Relaxed structures: Si0.125Ge0.875/In0.1875Al0.625Ga0.1875As on Ge(110)

Each layer is strained to the substrate's lattice, and an alloy is one quasirandom cell.

Bulk In0.1875Al0.625Ga0.1875As, strained in its (110) plane (10 Al, 16 As, 3 Ga and 3 In atoms), relaxed in r2SCAN+rVV10:
32
Lattice="7.9903 0 0 0 11.3 0 0 0 8.1992" pbc="T T T"
In 3.996 0.021 1.024
In 7.989 0.021 1.024
As 2.086 4.142 1.027
As 5.909 4.144 1.022
Ga 3.998 5.648 1.021
In 0.001 5.675 1.026
As 1.997 9.701 1.029
As 5.992 9.703 1.023
Al 2.011 2.862 3.12
Al 5.978 2.858 3.114
As 3.996 7.024 3.085
Al 2.017 8.46 3.122
Al 5.973 8.457 3.116
As -0.001 1.486 3.174
As 3.995 1.464 3.186
As 0 7.114 3.189
Al 3.997 0.008 5.127
Al 7.988 0.011 5.126
As 1.997 4.273 5.127
As 5.992 4.273 5.118
Al 3.995 5.66 5.124
Al 7.988 5.661 5.126
As 2.01 9.898 5.128
As 5.98 9.896 5.12
As 0.003 1.486 7.078
As 3.991 1.464 7.066
Al 2.011 2.868 7.133
Ga 5.98 2.861 7.126
As 0.004 7.112 7.065
Al 2.016 8.467 7.133
Ga 5.973 8.455 7.127
As 3.99 7.025 7.162

A superlattice of the two layers (20 Al, 32 As, 6 Ga, 56 Ge, 6 In and 8 Si atoms), relaxed in r2SCAN:
128
Lattice="7.9903 0 0 0 11.3 0 0 0 32.2584" pbc="T T T"
Ge 1.992 4.264 0.918
Ge 5.999 4.275 0.929
Ge 1.953 9.962 0.924
Ge 6.034 9.971 0.936
Ge 3.987 0.033 1
Si 0.006 0.075 1.016
Ge 0.008 5.688 0.995
Ge 3.988 5.68 0.985
Si 0.01 1.493 2.916
Ge 3.983 1.519 2.938
Ge 6.025 2.883 2.942
Ge 0.011 7.166 2.94
Ge 3.982 7.17 2.928
Ge 5.996 8.566 2.939
Ge 1.963 2.922 2.967
Ge 1.992 8.607 2.965
Ge 0.027 0.087 4.882
Ge 3.966 0.065 4.906
Si 1.988 4.318 4.926
Ge 6 4.319 4.921
Ge 0.028 5.714 4.908
Ge 3.966 5.709 4.905
Si 1.992 9.986 4.927
Ge 5.996 9.984 4.923
Ge 0.008 1.486 6.909
Ge 3.985 1.509 6.88
Ge 1.991 2.934 6.891
Ge 5.996 2.904 6.911
Ge 0.009 7.157 6.881
Ge 3.984 7.161 6.894
Ge 1.988 8.6 6.892
Ge 6 8.568 6.914
Si 0.005 0.12 8.894
Ge 3.99 0.097 8.867
Ge 1.992 4.325 8.908
Ge 5.998 4.325 8.907
Ge 0.005 5.749 8.871
Ge 3.99 5.743 8.894
Ge 1.965 10.015 8.903
Ge 6.025 10.014 8.903
Si 0.008 1.473 10.831
Ge 3.987 1.508 10.85
Ge 1.962 2.899 10.91
Ge 6.028 2.871 10.889
Ge 0.009 7.166 10.854
Ge 3.986 7.179 10.874
Ge 1.991 8.604 10.916
Ge 5.999 8.575 10.896
Ge 0.028 0.095 12.808
Ge 3.967 0.077 12.819
Si 1.992 4.344 12.849
Ge 0.029 5.726 12.813
Ge 3.967 5.715 12.832
Ge 6 4.344 12.856
Si 2.001 10 12.882
Ge 5.988 9.998 12.893
Ge 0.013 1.516 14.797
Ge 3.982 1.492 14.789
Ge 2.01 2.917 14.784
Ge 5.979 2.879 14.809
Ge 0.014 7.129 14.79
Ge 2.018 8.505 14.786
Ge 5.975 8.466 14.813
Ge 3.983 7.041 14.888
As 2.082 4.095 16.946
As 5.908 4.098 16.948
In 0.003 5.648 16.897
Ga 3.991 5.62 16.896
As 1.998 9.652 16.948
In 0.004 11.292 16.882
In 3.992 11.294 16.887
As 5.992 9.655 16.951
Al 2.012 2.747 19.015
Al 5.978 2.753 19.019
As 3.997 6.925 19.005
Al 2.015 8.347 19.018
Al 5.974 8.353 19.022
As 3.998 1.361 19.104
As 7.988 1.384 19.087
As 7.987 7.013 19.111
As 1.998 4.175 21.012
As 5.991 4.178 21.014
Al -0.001 5.561 21.04
Al 3.995 5.563 21.033
As 2.008 9.803 21.011
As 5.981 9.804 21.014
Al 3.996 11.209 21.039
Al 7.989 11.213 21.034
As 0.003 1.386 22.987
As 3.989 1.365 22.978
Al 2.009 2.769 23.018
Ga 5.978 2.763 23.016
As 0.005 7.014 22.977
Al 2.014 8.374 23.016
Ga 5.975 8.363 23.015
As 3.99 6.934 23.06
As 2.086 4.048 25.104
As 5.909 4.05 25.104
In 0.002 5.58 25.139
Ga 3.998 5.552 25.11
As 1.997 9.61 25.106
As 5.995 9.613 25.106
In 0 11.235 25.144
In 3.996 11.231 25.142
Al 2.015 2.781 27.197
Al 5.977 2.774 27.194
As 3.997 6.924 27.171
Al 2.019 8.36 27.185
Al 5.975 8.356 27.183
As 0.002 1.412 27.296
As 3.995 1.381 27.304
As 0.003 7.018 27.309
As 1.999 4.177 29.203
As 5.993 4.172 29.196
Al 4.001 5.575 29.216
As 2.007 9.811 29.164
As 5.986 9.807 29.158
Al 4.001 11.213 29.238
Al 7.987 11.208 29.226
Al 7.987 5.566 29.251
As 7.985 1.339 31.243
As 4.001 1.372 31.206
Al 1.994 2.781 31.216
Ga 5.996 2.809 31.242
As 7.986 7.037 31.209
As 4.003 7.052 31.195
Al 1.99 8.467 31.218
Ga 6.003 8.495 31.244
